Relaxed structures: Fm-3m Pt(110) on R-3m CuAlO2(01-12)

3 cells of Pt(110) on 2 of CuAlO2(01-12), with [1-10] along [2-1-10]; the film is strained by +1.8% and −0.4% in the plane and −0.6% along its normal. The learned potential PET-MAD placed the film on the substrate, for up to three pairs of terminations. DFT then relaxed up to 6 Å on each side of the interface, with the rest of the substrate held and the rest of the film rigid, and the same atoms of each slab alone.

The strained slab of Fm-3m Pt(110) alone (Pt27), relaxed in r2SCAN+rVV10:
27
Lattice="2.8343 0 0 0 11.7613 0 0 0 24" pbc="T T F"
Pt 2.515 3.313 6.656
Pt 2.515 7.233 6.655
Pt 2.515 11.153 6.656
Pt 1.096 1.352 7.791
Pt 1.096 5.273 7.791
Pt 1.096 9.193 7.792
Pt 2.506 3.312 9.309
Pt 2.506 7.232 9.309
Pt 2.506 11.152 9.309
Pt 1.088 1.351 10.618
Pt 1.088 5.272 10.618
Pt 1.088 9.192 10.618
Pt 2.506 3.312 12.008
Pt 2.506 7.232 12.008
Pt 2.506 11.153 12.008
Pt 1.09 1.352 13.358
Pt 1.09 5.273 13.358
Pt 1.09 9.193 13.358
Pt 2.509 3.314 14.729
Pt 2.509 7.234 14.729
Pt 2.509 11.155 14.729
Pt 1.095 1.353 16.225
Pt 1.095 5.273 16.225
Pt 1.095 9.194 16.225
Pt 2.515 3.314 17.386
Pt 2.515 7.234 17.386
Pt 2.515 11.155 17.386
